Relaxed structures: amorphous Zn42Ga29Ge29 oxide

A learned potential made each cell by melting and quenching, and DFT then relaxed it at 0 K.

A cell of the glass, with its volume free (Ga12Ge12O59Zn17), relaxed in r2SCAN+rVV10:
100
Lattice="10.6485 0 0 0 10.6485 0 0 0 10.6485" pbc="T T T"
O 7.116 3.295 0.081
O 5.273 0.838 0.383
Ga 8.127 1.729 0.354
O 0.705 0.31 0.571
O 2.005 7.976 0.56
O 8.323 7.856 0.764
Ga 3.425 5.123 0.892
Ga 6.427 7.538 1.117
O 4.558 3.71 1.165
O 0.148 5.913 1.216
Zn 3.473 9.052 1.219
O 5.463 9.093 1.347
O 7.812 0.257 1.438
Ga 4.181 1.957 1.411
O 1.158 3.115 1.408
O 9.342 2.367 1.558
Ga 10.008 4.134 1.562
Zn 6.449 4.397 1.598
Ge 1.117 1.39 1.91
O 8.436 5.196 1.9
Ga 9.449 6.992 1.956
Ge 6.167 10.599 2.041
O 5.784 6.18 2.084
O 2.809 1.081 2.366
Zn 1.666 7.191 2.361
O 2.856 5.672 2.519
O 5.497 1.467 2.728
Zn 9.018 0.968 2.913
O 3.1 8.558 3.049
O 0.026 7.895 3.2
O 0.331 1.163 3.424
Zn 4.482 6.064 3.523
O 6.817 4.134 3.566
O 8.43 7.046 3.6
O 6.536 9.788 3.613
O 9.918 4.366 3.76
Ge 8.252 5.15 3.808
Zn 6.364 2.425 4.24
O 9.273 9.99 4.286
Zn 2.5 1.011 4.362
O 7.975 1.395 4.537
O 2.18 3.113 4.634
Ge 9.531 8.241 4.587
Ge 3.864 8.815 4.58
O 5.182 7.603 4.678
O 4.041 10.518 4.923
Ge 7.531 10.305 4.976
Ga 0.54 4.045 5.095
Zn 10.229 0.978 5.348
O 4.034 5.311 5.345
O 4.88 2.534 5.484
O 7.849 5.677 5.52
Ge 3.566 3.669 5.627
Ga 6.644 7.181 5.706
O 7.875 8.564 5.654
O 2.729 8.282 5.827
O 1.443 0.501 5.949
O 1.054 5.566 5.963
O 10.421 8.233 6.189
O 10.468 2.807 6.292
Zn 2.781 6.441 6.422
O 6.643 0.097 6.481
Zn 4.866 0.851 6.454
O 9.285 0.375 7.043
Zn 2.449 9.77 6.965
Zn 1.544 2.052 7.087
O 2.88 3.438 7.249
Zn 10.616 6.525 7.179
Zn 7.867 5.317 7.42
O 6.367 6.631 7.447
Ga 10.196 9.513 7.58
O 7.796 3.487 7.789
O 3.635 0.391 7.884
Zn 9.38 2.265 7.883
O 3.76 7.089 8.076
Ga 7.543 10.501 8.136
O 1.13 9.79 8.527
O 9.13 6.276 8.581
O 5.297 2.005 8.683
O 1.077 6.86 8.71
O 8.734 9.119 8.672
O 0.756 1.832 8.93
Zn 3.786 3.389 8.947
O 5.416 4.555 8.88
Ge 5.219 6.373 8.856
Ge 6.624 3.129 9.039
O 6.032 9.811 8.972
O 8.013 1.384 9.197
Ge 4.747 0.257 9.373
Ga 8.223 7.603 9.519
Ga 2.583 7.321 9.607
Ge 1.75 0.339 9.755
Zn 0.033 5.824 9.901
O 6.501 7.056 9.927
O 2.392 4.493 9.995
O 10.276 3.915 10.119
O 3.273 10.026 10.13
Ge 1.244 3.14 10.197
O 2.751 1.921 10.294
O 4.121 6.447 10.417

A cell of the glass, with its volume free (Ga12Ge12O60Zn18), relaxed in r2SCAN+rVV10:
102
Lattice="10.7858 0 0 0 10.7858 0 0 0 10.7858" pbc="T T T"
Ge 9.182 2.66 0.244
O 7.435 2.947 0.29
Zn 3.568 8.291 0.277
O 1.677 8.602 0.28
O 2.201 5.677 0.7
O 10.408 6.425 0.883
O 5.57 5.171 1.056
Ge 8.738 5.94 1.122
O 5.644 0.712 1.425
Ga 6.332 9.758 1.407
Zn 0.438 7.991 1.646
O 5.043 8.381 1.565
O 7.81 7.342 1.811
O 9.296 2.015 1.883
O 3.825 2.746 1.867
Ga 5.983 6.813 1.866
Zn 7.217 1.882 2.162
O 2.166 0.626 2.397
O 0.948 3.935 2.411
Ge 1.941 5.366 2.396
O 8.511 4.845 2.472
Ga 4.854 4.215 2.554
Zn 4.181 0.926 2.729
O 10.577 9.484 2.659
O 7.468 9.955 2.821
Zn 2.125 2.523 2.879
Zn 9.903 3.64 2.974
O 1.288 6.859 3.076
Zn 8.765 8.671 3.235
O 3.367 5.096 3.346
Ge 1.086 10.428 3.35
O 5.969 2.987 3.39
O 5.847 5.921 3.49
Zn 7.798 5.787 4.201
O 4.782 10.575 4.225
O 7.779 1.559 4.273
O 2.213 9.403 4.251
O 9.177 7.203 4.376
Zn 6.694 10.716 4.45
O 0.513 0.695 4.637
Ga 1.973 7.602 4.601
O 10.438 3.286 4.766
O 3.828 7.746 4.819
Zn 9.576 1.591 4.907
O 2.727 2.328 4.91
Ge 6.721 2.872 5.003
Ga 4.931 6.267 5.136
O 7.731 4.224 5.379
Ge 3.975 9.542 5.407
O 4.699 4.499 5.56
O 7.566 9.581 5.725
O 6.592 6.749 5.788
O 10.287 9.212 5.927
Ga 1.797 1.016 5.95
Ge 3.255 3.651 5.967
O 0.98 7.117 6.02
Ge 9.942 7.412 5.988
O 6.002 2.041 6.326
Ga 10.748 4.246 6.254
O 1.809 4.604 6.338
O 2.981 10.518 6.544
O 9.696 5.734 6.581
O 9.424 0.865 6.703
Ge 6.839 8.199 6.693
O 5.196 9.081 6.668
Ge 8.964 9.931 6.854
Zn 8.184 4.644 7.289
O 3.763 6.718 7.286
O 8.625 7.936 7.282
O 3.697 2.894 7.503
O 1.176 1.76 7.552
Zn 1.924 6.185 7.584
O 9.836 3.532 7.72
Ga 10.148 1.805 8.091
Ga 5.562 2.693 8.058
O 8.031 10.212 8.319
O 6.762 4.129 8.388
O 6.37 7.735 8.408
Ge 4.57 7.653 8.511
O 1.021 9.648 8.47
Zn 2.756 10.493 8.672
Ga 2.367 2.626 8.807
Zn 6.115 10.248 9.003
O 5.6 1.221 9.13
O 0.768 6.734 9.076
O 4.202 9.262 9.249
O 1.879 4.328 9.261
Ge 0.618 8.445 9.616
Zn 7.965 7.782 9.669
O 2.817 1.242 9.867
O 9.67 1.376 9.859
O 4.797 3.571 9.902
O 4.266 6.772 10.002
Zn 8.867 10.387 10.083
O 9.738 8.646 10.193
Ga 6.503 4.391 10.255
Zn 3.601 4.986 10.266
Ga 0.654 5.297 10.363
O 7.818 5.883 10.372
O 7.156 9.49 10.582
O 10.015 4.137 10.715
Zn 4.549 1.762 10.77

A cell of the glass, with its volume free (Ga12Ge12O59Zn17), relaxed in r2SCAN+rVV10:
100
Lattice="10.7444 0 0 0 10.7444 0 0 0 10.7444" pbc="T T T"
Ge 4.171 5.314 0.093
Ge 2.983 0.875 0.202
O 1.727 10.133 0.306
O 6.462 1.138 0.392
O 1.622 2.045 0.485
O 0.003 6.089 0.533
Ga 8.357 1.33 0.602
O 6.221 7.828 0.93
Ge 1.614 6.258 1.153
Zn 6.036 9.75 1.217
O 8.016 10.273 1.326
Ge 9.222 9.07 1.478
O 4.768 5.41 1.732
Ga 9.174 5.908 1.723
O 3.574 1.418 1.831
Zn 5.489 1.635 1.865
Ge 1.417 9.429 1.916
O 8.942 2.308 2.11
Zn 2.172 2.928 2.12
O 2.265 4.932 2.113
O 1.796 7.746 2.089
Ga 6.242 6.517 2.202
O 8.785 7.626 2.273
O 10.54 9.862 2.307
O 7.556 5.245 2.386
O 10.338 5.164 3.028
O 5.567 10.462 2.955
O 6.044 2.802 3.203
Ga 10.123 3.322 3.205
Ga 3.668 5.405 3.433
O 2.11 10.182 3.352
Zn 3.805 0.244 3.5
Zn 7.771 1.965 3.623
O 0.973 2.55 3.585
O 5.319 6.408 3.881
O 3.56 3.679 4.261
Zn 7.4 4.796 4.288
O 2.426 6.32 4.478
O 8.886 3.46 4.64
Ge 5.059 2.787 4.687
Zn 0.491 5.869 4.665
Ga 0.927 10.382 4.834
O 9.891 10.566 4.76
Zn 5.92 10.278 4.914
O 7.397 0.861 5.129
O 4.527 1.165 5.097
O 4.54 8.535 5.128
Zn 1.849 2.955 5.332
O 7.488 6.492 5.262
Ga 2.927 7.805 5.428
O 6.177 3.793 5.536
Ge 5.898 7.309 5.46
O 1.422 8.83 5.655
O 1.696 0.956 5.846
Ge 8.888 0.516 5.96
O 10.378 7.038 6.02
O 0.574 4.335 6.068
O 6.772 8.861 6.058
Ga 9.578 3.723 6.405
O 9.607 1.924 6.796
O 5.269 6.269 6.794
Zn 8.641 6.684 6.798
O 2.515 7.275 7.225
Ge 0.749 7.847 7.187
O 2.833 2.581 7.327
Zn 6.319 4.604 7.26
O 8.339 4.746 7.404
Ge 2.364 0.865 7.487
O 8.599 10.491 7.523
O 3.387 10.187 7.674
Ga 7.247 9.26 7.793
Zn 1.151 4.903 7.982
O 0.278 9.243 8.084
Ga 4.04 6.596 8.184
O 5.475 3.18 8.279
O 3.089 4.906 8.263
O 0.253 6.612 8.5
O 8.033 7.709 8.508
Zn 9.078 1.403 8.574
O 6.133 10.55 8.61
Ge 3.775 3.272 8.74
O 1.163 0.847 8.759
O 10.545 3.769 8.811
O 4.951 8.178 8.775
Ge 4.532 9.862 8.991
Zn 6.213 1.769 9.344
O 3.749 1.468 9.418
Zn 8.74 4.323 9.375
O 5.296 5.776 9.569
O 8.054 2.552 9.741
Ga 0.269 10.13 9.673
Zn 0.473 2.401 9.84
Ga 9.755 7.056 9.756
Zn 6.707 7.087 9.927
O 9.852 0.756 10.263
O 3.752 3.66 10.534
O 8.422 5.926 10.481
O 2.807 6.439 10.6
O 9.992 8.713 10.609
O 4.225 10.151 10.732

A cell of the glass, with its volume free (Ga12Ge12O59Zn17), relaxed in r2SCAN+rVV10:
100
Lattice="10.8927 0 0 0 10.8927 0 0 0 10.8927" pbc="T T T"
Ga 5.006 2.42 0.142
O 8.475 7 0.075
O 9.331 1.371 0.172
Ge 10.171 7.604 0.154
O 1.364 0.146 0.282
O 0.448 6.311 0.527
Ga 0.177 1.381 0.8
Zn 7.434 8.457 0.977
O 2.425 8.364 1.088
O 9.729 8.894 1.234
O 3.493 2.633 1.318
Ge 1.913 3.282 1.35
Ga 2.351 6.467 1.472
Zn 5.119 10.769 1.588
O 4.218 6.114 1.701
O 8.592 3.378 1.792
O 5.806 2.341 1.945
O 6.842 10.149 2.06
O 1.74 4.794 2.151
O 0.83 2.217 2.316
Ge 7.149 3.145 2.705
O 6.871 7.623 2.827
Ga 2.052 8.925 2.764
O 3.92 0.236 3.002
Zn 9.901 8.457 3.135
O 6.645 4.762 3.242
Ga 4.852 5.342 3.224
Zn 4.241 2.144 3.318
O 1.72 7.089 3.278
O 0.555 9.778 3.446
Zn 0.381 5.639 3.522
O 9.687 6.605 3.475
Ge 6.949 9.227 3.551
Zn 7.883 6.21 3.769
O 3.387 8.877 4.028
O 7.301 2.024 4.052
O 3.996 3.875 4.08
O 8.573 9.498 4.147
Zn 0.751 2.718 4.2
O 10.083 1.247 4.299
Ge 4.215 10.368 4.621
Ge 0.47 0.024 4.79
O 1.786 1.164 4.801
O 4.611 6.214 4.875
Zn 2.894 7.217 4.904
O 5.844 9.615 4.877
O 0.638 4.374 4.959
Ge 8.59 1.637 5.131
O 4.636 1.123 5.332
O 7.521 6.527 5.736
Ga 3.809 4.626 5.822
Zn 8.873 9.72 6.023
O 8.917 3.099 6.062
O 3.173 10.143 6.201
O 7.943 0.487 6.303
O 10.836 10.358 6.313
Zn 2.914 1.389 6.394
O 2.364 6.065 6.398
Zn 5.758 6.716 6.466
O 9.724 8.12 6.552
Zn 5.997 0.835 6.682
O 2.848 3.321 6.699
Ga 0.844 4.971 6.695
Ge 8.839 6.649 6.904
O 10.049 5.457 7.224
O 4.836 5.136 7.397
O 4.398 7.803 7.444
O 6.322 2.563 7.504
Ge 7.997 3.103 7.549
Ge 3.86 9.433 7.643
Zn 10.694 9.06 7.915
O 5.261 10.43 8.049
O 7.536 4.696 8.099
Zn 3.316 6.24 8.211
O 2.286 1.41 8.319
O 8.084 7.164 8.417
O 1.355 4.575 8.503
Ga 2.606 3.203 8.582
O 8.971 2.26 8.754
Ga 5.723 4.12 8.778
O 2.489 9.516 8.789
O 10.606 10.803 8.9
Ga 1.556 0.176 9.391
Ge 9.116 0.625 9.431
O 7.809 10.426 9.355
O 0.105 8.084 9.539
O 4.157 3.39 9.579
Ge 7.891 5.888 9.629
Ga 6.014 10.223 9.758
O 6.176 5.644 10.012
O 9.143 4.65 10.147
Zn 0.213 4.836 10.058
O 3.139 6.572 10.073
Zn 2.005 8.134 10.109
O 6.644 2.995 10.254
O 5.027 0.567 10.723
O 5.832 8.663 10.711
O 0.954 3.048 10.753
Ga 8.373 3.112 10.871
Zn 4.925 6.918 10.867

A cell of the glass, with its volume free (Ga12Ge12O60Zn18), relaxed in r2SCAN+rVV10:
102
Lattice="10.6294 0 0 0 10.6294 0 0 0 10.6294" pbc="T T T"
O 5.179 5.885 0.012
O 4.882 8.766 0.174
O 7.406 7.372 0.331
Zn 6.61 9.713 0.297
O 3.499 2.907 0.475
O 1.575 5.225 0.494
Zn 0.448 7.001 0.856
Zn 4.388 1.231 0.981
O 0.257 10.509 1.083
Ge 7.223 2.6 1.193
Zn 3.229 8.887 1.208
O 2.981 0.156 1.743
Ga 2.335 4.009 1.7
O 7.288 4.297 1.691
Ge 1.344 0.808 2.021
O 8.52 1.594 1.957
O 1.012 2.579 1.974
Zn 4.896 5.94 2
O 5.876 1.84 2.078
Ga 7.885 7.849 2.113
O 6.628 9.474 2.295
O 8.988 6.428 2.536
O 0.915 7.768 2.535
O 3.792 7.539 2.602
O 3.929 4.389 2.662
O 9.099 9.222 2.829
Ga 7.914 0.028 2.914
O 6.457 6.745 2.93
Zn 9.895 2.711 2.982
O 1.661 5.335 3.191
Ga 7.675 5.218 3.288
Zn 5.105 3.051 3.386
Ge 2.332 7.159 3.511
O 0.78 0.35 3.66
Zn 10.401 5.857 3.729
Ga 0.068 9.07 3.828
O 9.211 4.257 3.887
Zn 5.67 8.194 3.961
O 6.366 4.296 4.247
O 2.341 2.832 4.311
O 2.01 8.8 4.341
O 7.636 0.665 4.629
Ge 2.315 4.546 4.822
O 9.991 2.086 4.945
O 10.383 7.423 5.006
O 2.812 6.395 5.108
Ga 1.237 1.553 5.218
O 5.184 2.179 5.377
O 7.123 8.375 5.351
O 4.52 8.722 5.491
O 9.697 9.707 5.481
O 0.769 4.919 5.614
Ge 2.922 9.366 5.73
O 2.747 0.457 5.768
Ge 9.14 0.752 5.809
Zn 9.692 4.02 5.832
Ga 5.612 4.054 5.861
Ga 8.737 7.738 5.873
Ga 6.373 0.954 6.011
O 3.733 4.278 6.048
O 8.537 5.802 6.167
Zn 3.47 2.222 6.442
Zn 1.083 6.75 6.394
O 5.757 5.996 6.725
O 1.569 2.603 6.842
Zn 5.934 8.429 6.867
O 10.578 0.777 7.004
O 7.913 1.19 7.033
O 1.919 8.624 7.018
O 6.885 3.697 7.229
Zn 3.832 5.862 7.232
Zn 10.55 9.408 7.326
O 5.515 10.495 7.276
Ge 7.304 5.412 7.351
O 9.026 8.124 7.718
O 9.795 3.639 7.834
Ge 0.33 2.222 8.128
O 1.194 6.206 8.229
O 4.22 2.139 8.334
Zn 8.097 2.464 8.559
O 3.81 7.313 8.586
Ge 4.726 0.449 8.741
O 6.512 7.962 8.669
Zn 10.134 5.432 8.754
O 3.4 4.69 8.86
O 7.99 5.738 8.923
Ga 2.212 8.82 8.945
O 0.52 9.534 9.107
O 3.223 10.334 9.057
O 9.71 1.553 9.344
Ge 3.098 3.071 9.404
Ge 8.412 7.82 9.449
O 1.466 2.478 9.475
Ga 2.378 6.059 9.666
Ge 5.199 7.417 9.767
O 7.201 3.057 10.144
O 9.865 6.918 10.061
O 8.424 9.563 10.097
Ga 10.03 10.555 10.124
O 5.678 0.665 10.19
O 2.183 7.792 10.531
Zn 7.089 5.235 10.617

A cell of the glass, with its volume free (Ga12Ge12O59Zn17), relaxed in r2SCAN+rVV10:
100
Lattice="10.631 0 0 0 10.631 0 0 0 10.631" pbc="T T T"
O 9.956 7.899 0.065
Zn 3.579 3.094 0.348
O 8.42 4.367 0.277
O 2.565 9.032 0.317
Zn 0.543 9.232 0.373
O 6.04 0.217 0.53
Zn 6.535 3.824 0.693
Ga 6.378 6.664 0.69
O 8.476 10.563 0.665
O 0.415 5 0.841
O 10.13 2.325 0.865
O 5.326 8.302 0.886
Ge 9.739 4.011 1.355
Ga 2.025 5.757 1.548
Ga 6.861 9.439 1.45
Ge 9.598 0.882 1.699
O 5.185 2.826 1.707
O 7.706 7.787 1.744
O 3.032 4.182 1.859
O 0.345 10.492 1.88
O 3.541 0.052 2.034
O 6.175 5.33 1.974
Ga 3.678 8.78 1.975
Zn 5.192 1.013 2.244
O 3.214 7.005 2.216
Ga 4.732 4.331 2.779
Zn 1.893 0.292 3.021
O 9.56 4.201 3.048
O 8.693 1.411 3.113
O 10.353 7.02 3.062
Ge 8.69 7.548 3.134
O 6.847 10.071 3.182
Zn 1.907 3.439 3.606
O 1.639 5.334 3.635
O 1.901 8.986 3.634
O 4.616 8.743 3.891
O 9.273 9.086 3.901
O 0.749 1.915 4.035
O 8.051 6.288 4.141
Zn 3.252 6.566 4.085
O 4.921 5.518 4.23
Ga 10.505 5.522 4.234
O 3.701 3.177 4.292
Ga 8.41 0.049 4.373
O 5.27 0.949 4.379
Zn 9.34 2.846 4.498
Ga 0.363 8.527 4.463
Ge 5.774 9.833 4.702
Ge 6.533 5.765 4.933
O 2.595 0.612 5.061
Ge 3.946 1.751 5.223
O 7.021 4.036 5.209
Zn 3.052 9.28 5.215
O 10.149 4.272 5.516
O 0.317 7.027 5.622
Ge 0.725 1.053 5.677
O 9.432 1.109 5.689
O 7.286 10.016 5.666
O 3.057 7.272 5.885
O 0.625 9.875 5.909
O 6.434 7.007 6.111
O 4.807 9.682 6.326
Ge 1.603 6.809 6.844
Zn 4.837 7.67 6.775
Ge 6.685 3.467 6.868
O 6.618 1.728 6.992
O 4.048 1.846 6.981
O 1.127 1.886 7.174
O 5.323 4.544 7.239
Zn 8.268 0.145 7.315
Zn 9.898 4.768 7.281
Ga 5.218 0.457 7.627
O 1.453 5.269 7.63
O 8.06 4.067 7.771
Zn 0.35 9.495 7.852
O 1.644 8.083 8.03
Zn 2.671 2.782 8.077
O 9.131 9.026 8.067
O 4.416 7.005 8.563
O 9.752 6.24 8.656
O 6.73 10.381 8.666
Ge 4.774 5.247 8.768
O 4.153 10.122 8.895
O 8.904 1.323 8.986
Zn 0.346 1.714 9.141
O 10.479 3.655 9.058
O 3.574 4.064 9.226
Ga 8.597 3.248 9.326
Ge 8.958 7.738 9.283
O 0.912 10.498 9.423
Ga 0.629 5.397 9.531
Zn 2.823 7.717 9.539
Zn 5.589 8.891 9.551
O 7.231 7.671 9.794
O 6.888 2.486 9.93
Ga 2.75 0.023 9.979
Ge 7.373 0.79 10.008
O 2.558 1.839 9.965
O 5.907 5.291 10.072
O 2.127 6.16 10.328
